Relaxed point defects in GaTi3O12Tl9 (P1)

Each is one defect in a periodic cell, named by the atoms that it adds and removes. Nearby atoms may have rearranged, and its site needn't be the most stable one. Unless it was free, the lattice is the bulk crystal's, which may come from another functional.

Tl in place of one O atom (Ga4O47Ti12Tl37, charge +2, atomic moments summing to 0.5 μB), relaxed in r2SCAN:
100
Lattice="0.0466 7.6633 -9.9475 -0.0464 7.6647 9.9486 12.814 0.0003 0.0069" pbc="T T T"
Ga 1.135 7.66 -9.733
O 2.25 7.63 -8.221
Tl 11.085 7.551 -7.36
Tl 4.814 7.659 -7.405
Tl 1.526 5.752 -6.691
O 8.527 7.888 -6.643
Tl 1.581 9.478 -6.613
O 4.035 9.504 -6.176
O 3.984 5.712 -5.993
O 7.204 5.75 -5.21
Ti 7.649 7.623 -5.085
Tl 10.039 9.619 -5.101
O 7.189 9.634 -4.85
Ti 5.199 5.723 -4.685
O 5.696 7.641 -4.677
Ga 5.169 9.568 -4.717
O 5.757 3.865 -4.602
O 8.939 3.833 -3.854
O 8.862 7.69 -3.74
Tl 11.471 3.782 -3.487
Tl 11.71 7.562 -3.187
Tl 11.844 11.602 -3.113
O 4.395 5.77 -3.048
Tl 2.057 9.542 -2.979
O 4.463 9.633 -3.013
Tl 1.965 5.768 -2.886
Tl 8.465 13.371 -2.264
Tl 8.451 1.966 -2.182
Tl 8.458 5.702 -2.181
Tl 8.383 9.594 -2.077
O 10.765 9.592 -1.963
Tl 5.453 3.811 -1.853
O 10.843 5.635 -1.916
Tl 5.482 7.713 -1.946
O 10.836 13.543 -1.903
O 10.845 1.938 -1.835
Tl 5.38 11.472 -1.796
O 2.341 7.737 -1.24
O 2.277 11.446 -1.197
O 2.332 3.854 -1.1
O 12.041 7.679 -0.416
O 11.983 11.499 -0.392
Ti 11.51 9.585 -0.278
Ti 11.538 1.932 -0.16
Ti 11.54 5.769 -0.239
Ti 11.535 13.413 -0.219
O 11.939 3.857 -0.018
Tl 3.6 1.789 0.062
Tl 3.658 5.888 0.112
Tl 3.626 13.515 0.148
O 0.685 1.953 0.236
Ga 1.089 7.693 0.162
Tl 3.609 9.449 0.151
Ti 1.129 11.476 0.188
Ti 1.127 3.852 0.26
O 0.66 5.763 0.266
O 0.593 9.611 0.347
O 0.653 13.362 0.273
O 10.282 5.894 1.046
O 10.295 9.566 1.033
O 10.305 13.328 1.088
O 10.31 1.919 1.171
Tl 7.85 1.852 1.478
Tl 7.787 5.824 1.494
Tl 7.812 9.56 1.626
O 2.229 7.703 1.673
O 2.202 11.493 1.681
Tl 7.832 13.423 1.667
O 2.076 3.856 1.805
Tl 4.623 3.805 2.473
Tl 10.964 4.005 2.545
Tl 4.772 11.461 2.509
Tl 4.81 7.716 2.573
Tl 10.87 7.725 2.745
Tl 10.89 11.435 2.734
O 8.248 3.791 3.113
O 8.458 11.45 3.141
O 8.434 7.606 3.209
Tl 1.449 5.905 3.262
Tl 1.581 9.549 3.31
O 4.056 9.595 3.818
O 3.879 5.887 3.958
Ti 7.423 3.853 4.677
Ti 7.673 7.677 4.849
O 7.134 9.573 4.83
Ti 7.671 11.478 4.784
O 5.511 3.875 4.977
O 7.229 5.705 5.062
Ti 5.103 5.777 5.255
O 5.696 7.626 5.292
Ga 5.202 9.602 5.268
O 8.875 7.709 6.192
Tl 11.412 7.751 6.503
O 4.326 5.704 6.881
Tl 2.009 9.575 6.991
O 4.457 9.551 6.974
Tl 1.89 5.854 7.053
Tl 5.494 7.678 8.007
O 2.27 7.657 8.738
O 11.945 7.665 9.906

Tl in place of one O atom (Ga4O47Ti12Tl37, charge -2, atomic moments summing to 0.4 μB), loosely relaxed in r2SCAN:
100
Lattice="0.0466 7.6633 -9.9475 -0.0464 7.6647 9.9486 12.814 0.0003 0.0069" pbc="T T T"
Ga 1.091 7.673 -9.644
O 2.193 7.701 -8.12
Tl 4.747 7.632 -7.392
Tl 10.89 7.711 -7.194
O 8.476 7.709 -6.93
Tl 1.527 9.58 -6.636
Tl 1.494 5.903 -6.542
O 4.084 9.572 -6.025
O 4.013 5.712 -5.895
O 7.232 5.745 -5.317
Ti 7.744 7.651 -5.261
O 7.214 9.569 -5.229
Ga 5.343 9.57 -4.661
Ti 5.285 5.734 -4.635
O 5.835 7.608 -4.61
O 5.842 11.528 -4.554
O 5.864 3.87 -4.537
O 9.102 3.891 -4.094
O 9.008 7.639 -3.982
O 8.992 11.463 -3.946
Tl 2.334 8.879 -3.47
Tl 11.583 3.826 -3.367
Tl 11.591 11.482 -3.387
Tl 11.522 7.708 -3.334
O 4.487 5.754 -2.976
Tl 1.999 5.693 -2.894
O 4.667 9.471 -2.926
Tl 8.488 1.988 -2.404
Tl 8.471 5.701 -2.38
Tl 8.44 9.593 -2.327
Tl 8.447 13.378 -2.321
Tl 1.841 11.535 -2.065
O 10.843 1.857 -1.918
O 10.805 5.773 -1.906
Tl 5.552 3.798 -1.796
Tl 5.704 7.653 -1.787
O 10.796 9.616 -1.816
Tl 5.564 11.481 -1.824
O 10.807 13.356 -1.805
O 2.225 3.841 -1.061
O 2.211 7.552 -1.116
O 11.926 3.825 -0.267
Tl 3.619 13.557 -0.307
Ti 11.491 1.917 -0.199
Ti 11.478 5.727 -0.195
O 11.968 7.641 -0.17
Tl 3.516 9.517 -0.211
Ti 11.464 9.544 -0.118
Ti 11.48 13.416 -0.114
Tl 3.63 1.741 0.076
Tl 3.655 5.881 0.128
O 11.818 11.476 0.099
Ti 1.076 3.823 0.308
Ga 1.032 7.629 0.338
O 0.596 13.374 0.428
O 0.556 1.962 0.462
O 0.543 5.688 0.468
O 0.547 9.563 0.551
Ti 0.91 11.461 0.603
O 10.23 1.937 1.078
O 10.241 5.717 1.103
O 10.204 9.464 1.157
O 10.242 13.491 1.189
Tl 7.769 1.924 1.491
Tl 7.763 5.723 1.502
Tl 7.745 9.564 1.453
Tl 7.749 13.438 1.483
O 2.176 3.837 1.79
O 2.139 7.575 1.857
O 2.05 11.502 2.028
Tl 4.521 11.499 2.428
Tl 4.698 7.771 2.544
Tl 4.694 3.786 2.574
Tl 10.848 3.813 2.744
Tl 10.846 7.621 2.756
Tl 10.8 11.478 2.779
O 8.443 3.801 3.04
O 8.428 7.681 3.006
O 8.361 11.467 2.956
Tl 1.394 5.731 3.283
Tl 1.547 9.417 3.481
O 4.052 9.653 3.892
O 3.987 5.719 4.067
Ti 7.703 3.816 4.714
O 7.265 5.745 4.709
Ti 7.731 7.687 4.681
Ti 7.711 11.513 4.662
O 7.221 9.609 4.765
O 5.788 7.669 5.122
Ti 5.321 5.778 5.269
Ga 5.296 9.601 5.273
O 9 7.687 5.966
Tl 2.24 6.542 6.435
Tl 11.487 7.595 6.603
Tl 2.132 9.698 6.94
O 4.68 5.959 6.96
O 4.598 9.522 7.008
Tl 5.765 7.74 8.212
O 2.154 7.83 8.79
O 11.923 7.663 9.828
